Relaxed structures: Be2CuScTe4

The Be and Cu atoms of Be2CuScTe4 were arranged in different patterns on the sites that they share. All patterns used one cell of 16 atoms with 6 of these sites, and the atoms and the lattice relaxed.

Be2CuScTe4 (Aem2), relaxed in PBEsol (GPAW):
{"group": "Aem2", "cell": {"a": 8.472, "b": 8.44, "c": 11.476}, "sites": [["Be", "4b", 0.5, 0, 0.0026], ["Be", "4c", 0.2655, 0.25, 0.7495], ["Cu", "4a", 0, 0, 0.4995], ["Sc", "4c", 0.2315, 0.25, 0.2502], ["Te", "4c", 0.0394, 0.25, 0.8771], ["Te", "4c", 0.4898, 0.25, 0.8848], ["Te", "8d", 0.2593, 0.0235, 0.6182]]}

Be2CuScTe4 (Aem2), relaxed in r2SCAN (VASP):
{"group": "Aem2", "cell": {"a": 8.547, "b": 8.517, "c": 11.652}, "sites": [["Be", "4b", 0.5, 0, 0.0043], ["Be", "4c", 0.2623, 0.25, 0.7495], ["Cu", "4a", 0, 0, 0.4979], ["Sc", "4c", 0.2364, 0.25, 0.2505], ["Te", "4c", 0.0354, 0.25, 0.8752], ["Te", "4c", 0.4867, 0.25, 0.8859], ["Te", "8d", 0.2589, 0.0231, 0.6184]]}

Be2CuScTe4 (Ama2), relaxed in PBEsol (GPAW):
{"group": "Ama2", "cell": {"a": 8.462, "b": 8.444, "c": 11.525}, "sites": [["Be", "4a", 0, 0, 0.9963], ["Be", "4b", 0.25, 0.2387, 0.7501], ["Cu", "4a", 0, 0, 0.5004], ["Sc", "4b", 0.25, 0.2467, 0.2517], ["Te", "4b", 0.25, 0.0156, 0.6226], ["Te", "4b", 0.25, 0.4699, 0.6148], ["Te", "8c", 0.0246, 0.2433, 0.8821]]}

Be2CuScTe4 (Ama2), relaxed in r2SCAN (VASP):
{"group": "Ama2", "cell": {"a": 8.537, "b": 8.529, "c": 11.683}, "sites": [["Be", "4a", 0, 0, 0.9956], ["Be", "4b", 0.25, 0.2383, 0.7507], ["Cu", "4a", 0, 0, 0.501], ["Sc", "4b", 0.25, 0.2495, 0.2507], ["Te", "4b", 0.25, 0.0178, 0.6225], ["Te", "4b", 0.25, 0.4719, 0.6156], ["Te", "8c", 0.0237, 0.2432, 0.882]]}
